Relaxed surfaces of PdPtTe3 (R-3m)

Miller indices refer to the conventional cell with roughly a = 4.1 Å, c = 51.8 Å. A slab's termination, or an adsorbate's site, needn't be the most stable one. Unless it was free, the lattice is the bulk crystal's, which may come from another functional.

A (0001) slab (2 Pd, 2 Pt and 6 Te atoms), relaxed in RPBE:
10
Lattice="4.0278 0 0 -2.0139 3.4882 0 0 0 28.7115" pbc="T T F"
Te 0 0 6.66
Pt 0 2.325 8.07
Te 2.014 1.163 9.47
Te 0 0 12.372
Pd 0 2.325 13.621
Pd 2.014 1.163 15.091
Te 0 0 16.34
Te 0 2.325 19.241
Pt 2.014 1.163 20.642
Te 0 0 22.052

A (0001) slab with OH added as an adsorbate (1 H, 1 O, 6 Pd, 6 Pt and 18 Te atoms), relaxed in RPBE with the first 21 atoms held:
32
Lattice="0 6.9764 0 -6.0417 3.4882 0 0 0 28.7115" pbc="T T F"
Te 0 0 5.41
Te -2.014 3.488 5.41
Te -4.028 6.976 5.41
Pt -4.028 2.325 6.82
Pt 0 2.325 6.82
Pt -2.014 5.814 6.82
Te -2.014 1.163 8.22
Te -4.028 4.651 8.22
Te 0 4.651 8.22
Te 0 0 11.122
Te -2.014 3.488 11.122
Te -4.028 6.976 11.122
Pd -4.028 2.325 12.371
Pd 0 2.325 12.371
Pd -2.014 5.814 12.371
Pd -2.014 1.163 13.841
Pd -4.028 4.651 13.841
Pd 0 4.651 13.841
Te 0 0 15.09
Te -2.014 3.488 15.09
Te -4.028 6.976 15.09
Te -3.768 2.461 17.901
Te -5.899 5.912 18.048
Te -1.844 5.889 18.059
Pt -1.888 1.246 19.437
Pt -3.883 4.706 19.414
Pt -5.841 8.241 19.368
Te -5.913 3.537 20.806
Te -3.922 7.029 20.808
Te -2.005 3.491 20.948
O -3.216 2.637 22.454
H -3.384 3.337 23.112

A (0001) slab with OH added as an adsorbate (1 H, 1 O, 6 Pd, 6 Pt and 18 Te atoms), relaxed in RPBE with the first 21 atoms held:
32
Lattice="0 6.9764 0 -6.0417 3.4882 0 0 0 28.7115" pbc="T T F"
Te 0 0 5.41
Te -2.014 3.488 5.41
Te -4.028 6.976 5.41
Pt -4.028 2.325 6.82
Pt 0 2.325 6.82
Pt -2.014 5.814 6.82
Te -2.014 1.163 8.22
Te -4.028 4.651 8.22
Te 0 4.651 8.22
Te 0 0 11.122
Te -2.014 3.488 11.122
Te -4.028 6.976 11.122
Pd -4.028 2.325 12.371
Pd 0 2.325 12.371
Pd -2.014 5.814 12.371
Pd -2.014 1.163 13.841
Pd -4.028 4.651 13.841
Pd 0 4.651 13.841
Te 0 0 15.09
Te -2.014 3.488 15.09
Te -4.028 6.976 15.09
Te -3.945 2.278 17.858
Te -5.971 5.807 18.037
Te -1.973 5.756 18.037
Pt -1.978 1.142 19.353
Pt -3.996 4.606 19.389
Pt -5.987 8.134 19.389
Te -2.047 3.418 20.837
Te -6.025 3.479 20.787
Te -3.984 7.04 20.837
O -3.74 2.159 22.125
H -3.404 1.965 23.02

A (0001) slab with O2H added as an adsorbate (1 H, 2 O, 6 Pd, 6 Pt and 18 Te atoms), relaxed in RPBE with the first 21 atoms held:
33
Lattice="0 6.9764 0 -6.0417 3.4882 0 0 0 28.7115" pbc="T T F"
Te 0 0 5.41
Te -2.014 3.488 5.41
Te -4.028 6.976 5.41
Pt -4.028 2.325 6.82
Pt 0 2.325 6.82
Pt -2.014 5.814 6.82
Te -2.014 1.163 8.22
Te -4.028 4.651 8.22
Te 0 4.651 8.22
Te 0 0 11.122
Te -2.014 3.488 11.122
Te -4.028 6.976 11.122
Pd -4.028 2.325 12.371
Pd 0 2.325 12.371
Pd -2.014 5.814 12.371
Pd -2.014 1.163 13.841
Pd -4.028 4.651 13.841
Pd 0 4.651 13.841
Te 0 0 15.09
Te -2.014 3.488 15.09
Te -4.028 6.976 15.09
Te -6.016 5.581 17.904
Te -1.99 5.674 18.044
Te -4.02 9.165 18.025
Pt -4.026 4.526 19.419
Pt -6.02 7.969 19.357
Pt -1.984 8.021 19.405
Te -1.983 3.384 20.795
Te -4.021 6.885 20.8
Te -6.038 10.427 20.895
O -5.683 5.022 22.434
O -0.561 1.427 23.562
H -6.037 4.453 24.211

A (0001) slab with O2H added as an adsorbate (1 H, 2 O, 6 Pd, 6 Pt and 18 Te atoms), relaxed in RPBE with the first 21 atoms held:
33
Lattice="0 6.9764 0 -6.0417 3.4882 0 0 0 28.7115" pbc="T T F"
Te 0 0 5.41
Te -2.014 3.488 5.41
Te -4.028 6.976 5.41
Pt -4.028 2.325 6.82
Pt 0 2.325 6.82
Pt -2.014 5.814 6.82
Te -2.014 1.163 8.22
Te -4.028 4.651 8.22
Te 0 4.651 8.22
Te 0 0 11.122
Te -2.014 3.488 11.122
Te -4.028 6.976 11.122
Pd -4.028 2.325 12.371
Pd 0 2.325 12.371
Pd -2.014 5.814 12.371
Pd -2.014 1.163 13.841
Pd -4.028 4.651 13.841
Pd 0 4.651 13.841
Te 0 0 15.09
Te -2.014 3.488 15.09
Te -4.028 6.976 15.09
Te -4.223 2.472 17.889
Te -0.118 2.4 18.008
Te -2.124 5.905 18.026
Pt -2.152 1.27 19.34
Pt -4.137 4.714 19.408
Pt -0.09 4.739 19.388
Te -2.089 3.54 20.785
Te -4.104 7.058 20.776
Te -0.021 0.016 20.893
O -4.527 3.032 22.409
H -4.936 8.5 23.502
O -5.094 9.459 23.627
